Relaxed surfaces of NdNiGe3 (I4mm)

Miller indices refer to the conventional cell with roughly a = 4.4 Å, c = 9.6 Å. A slab's termination, or an adsorbate's site, needn't be the most stable one. Unless it was free, the lattice is the bulk crystal's, which may come from another functional.

A (112) slab (18 Ge, 6 Nd and 6 Ni atoms), relaxed in r2SCAN with the first 10 atoms held:
30
Lattice="5.7163 0 0 0 6.1814 0 0 0 29.773" pbc="T T F"
Ge 0.061 0 12.96
Ge 3.623 1.545 13.413
Nd 0.69 3.091 13.365
Ge 3.623 4.636 13.413
Ni 2.01 0 14.213
Ge 4.106 3.091 15.56
Nd 4.735 0 15.965
Ge 1.952 1.545 16.013
Ge 1.952 4.636 16.013
Ni 0.339 3.091 16.813
Ge 3.291 0 7.759
Ge 1.234 1.467 8.123
Ge 1.234 4.714 8.123
Nd 4.023 3.091 8.368
Ni 5.261 0 9.038
Ge 1.737 3.091 10.28
Nd 2.345 0 10.843
Ge 5.301 1.545 10.809
Ge 5.301 4.636 10.809
Ni 3.676 3.091 11.613
Ge 2.477 0 18.114
Ge 0.282 1.591 18.637
Nd 3.109 3.091 18.611
Ge 0.282 4.59 18.637
Ni 4.431 0 19.298
Nd 1.556 0 20.974
Ge 0.655 3.091 21.028
Ge 4.38 1.356 21.322
Ge 4.38 4.825 21.322
Ni 2.872 3.091 21.431

A (100) slab (18 Ge, 6 Nd and 6 Ni atoms), relaxed in r2SCAN:
30
Lattice="4.3709 0 0 0 9.6174 0 0 0 26.4472" pbc="T T F"
Ge 2.185 2.459 7.707
Ge 0 4.024 7.654
Ge 2.185 7.186 7.708
Ni 0 6.316 7.983
Nd 0 9.6 8.009
Ge 0 2.501 9.881
Ge 2.185 8.87 9.931
Ni 2.185 1.568 9.999
Nd 2.185 4.807 9.954
Ge 0 7.288 10.012
Nd 0 0.043 12.143
Ge 2.185 2.512 12.137
Ge 0 4.059 12.136
Ni 0 6.375 12.148
Ge 2.185 7.296 12.123
Ni 2.185 1.566 14.299
Ge 0 2.488 14.325
Nd 2.185 4.852 14.304
Ge 0 7.321 14.31
Ge 2.185 8.868 14.312
Ge 2.185 2.479 16.436
Ni 0 6.377 16.448
Ge 0 4.061 16.516
Nd 0 9.615 16.493
Ge 2.185 7.309 16.566
Nd 2.185 4.791 18.438
Ni 2.185 1.507 18.464
Ge 0 2.377 18.739
Ge 0 7.268 18.741
Ge 2.185 8.833 18.794

A (101) slab (24 Ge, 8 Nd and 8 Ni atoms), relaxed in r2SCAN with the first 18 atoms held:
40
Lattice="4.3709 0 0 0 10.564 0 0 0 31.4368" pbc="T T F"
Ge 2.185 0.448 12.771
Ge 0 5.73 12.771
Ge 0 1.874 13.419
Ge 2.185 7.156 13.419
Ni 0 3.984 14.378
Ni 2.185 9.266 14.378
Ge 2.185 4.826 14.761
Ge 0 10.108 14.761
Nd 2.185 1.651 15.718
Nd 0 6.933 15.718
Ge 0 3.921 16.75
Ge 2.185 9.203 16.75
Ge 0 0.066 17.398
Ge 2.185 5.348 17.398
Ni 0 2.176 18.357
Ni 2.185 7.458 18.357
Ge 2.185 3.017 18.74
Ge 0 8.299 18.74
Nd 0 10.522 8.256
Ge 2.185 2.254 8.716
Ge 0 7.442 8.731
Ge 0 3.63 9.312
Ge 2.185 8.9 9.426
Ni 0 5.719 10.42
Ni 2.185 0.487 10.455
Ge 2.185 6.559 10.598
Ge 0 1.383 10.841
Nd 2.185 3.488 11.723
Nd 0 8.703 11.79
Nd 2.185 10.506 19.657
Nd 0 5.106 19.774
Ge 2.185 7.433 20.646
Ge 0 2.241 20.783
Ge 0 8.865 21.345
Ge 2.185 3.575 21.765
Ni 0 0.406 22.149
Ni 2.185 5.8 22.198
Ge 2.185 1.22 22.697
Ge 0 6.449 22.817
Nd 2.185 8.727 23.294

A (110) slab (30 Ge, 10 Nd and 10 Ni atoms), relaxed in r2SCAN:
50
Lattice="6.1814 0 0 0 9.6174 0 0 0 30.9734" pbc="T T F"
Ge 1.713 7.293 7.975
Ge 4.468 7.293 7.975
Ge 3.091 5.403 8.867
Ge 0 0.905 9.151
Nd 0 4.801 9.438
Ni 0 8.181 9.419
Nd 3.091 0.088 9.535
Ni 3.091 3.417 9.807
Ge 1.407 2.294 10.801
Ge 4.774 2.294 10.801
Ge 1.564 7.117 10.777
Ge 4.618 7.117 10.777
Nd 3.091 4.739 12.342
Ni 3.091 8.006 12.326
Ge 3.091 0.72 12.435
Ge 0 5.558 12.371
Nd 0 9.594 12.435
Ni 0 3.245 12.469
Ge 1.579 2.31 13.944
Ge 4.603 2.31 13.944
Ge 1.56 7.104 13.904
Ge 4.621 7.104 13.904
Ni 0 8.02 15.43
Ge 0 0.728 15.52
Ni 3.091 3.211 15.544
Nd 0 4.781 15.48
Ge 3.091 5.537 15.454
Nd 3.091 9.59 15.493
Ge 1.512 7.118 17.03
Ge 4.669 7.118 17.03
Ge 1.531 2.295 17.07
Ge 4.651 2.295 17.07
Nd 3.091 4.785 18.538
Ge 0 5.528 18.539
Ni 3.091 8.054 18.504
Ge 3.091 0.749 18.603
Ni 0 3.197 18.647
Nd 0 9.548 18.631
Ge 1.527 2.308 20.196
Ge 4.654 2.308 20.196
Ge 1.683 7.102 20.172
Ge 4.498 7.102 20.172
Ni 0 8.225 21.166
Nd 0 4.897 21.438
Nd 3.091 9.61 21.536
Ni 3.091 3.373 21.554
Ge 3.091 5.714 21.822
Ge 0 0.594 22.107
Ge 1.377 2.484 22.999
Ge 4.804 2.484 22.999

A (213) slab (21 Ge, 7 Nd and 7 Ni atoms), relaxed in r2SCAN with the first 11 atoms held:
35
Lattice="5.7163 0 0 1.6711 9.6297 0 0 0 26.7577" pbc="T T F"
Ge 5.295 3.049 11.951
Ni 3.681 1.345 12.305
Nd 2.361 4.55 12.322
Ge 5.295 6.025 12.786
Ge 1.732 7.635 12.767
Ge 5.295 9.001 13.62
Nd 0.69 0.872 13.991
Ni 3.681 7.297 13.973
Ge 5.777 3.957 14.436
Ge 3.623 2.347 14.455
Ge 3.623 5.323 15.289
Ge 2.778 7.518 7.769
Ge 4.838 8.973 7.927
Ge 1.169 0.784 8.581
Ni 6.865 8.792 9.031
Nd 3.982 2.234 9.179
Ge 3.383 5.441 9.265
Ge 1.212 3.811 9.364
Ge 6.878 6.701 10.142
Ni 5.258 5.013 10.644
Nd 3.971 8.189 10.778
Ge 5.286 0.083 11.148
Ge 1.743 1.711 11.058
Ni 2.027 3.594 15.603
Nd 6.448 6.791 15.68
Ge 4.162 0.365 16.112
Ge 3.645 8.313 16.072
Ge 1.951 1.762 17.2
Nd 4.861 3.238 17.189
Ni 2.085 9.618 17.172
Ge 1.956 4.4 17.901
Ge 3.96 6.083 18.042
Ni 6.191 6.077 18.376
Ge 2.033 7.765 18.629
Nd 4.869 8.899 18.678
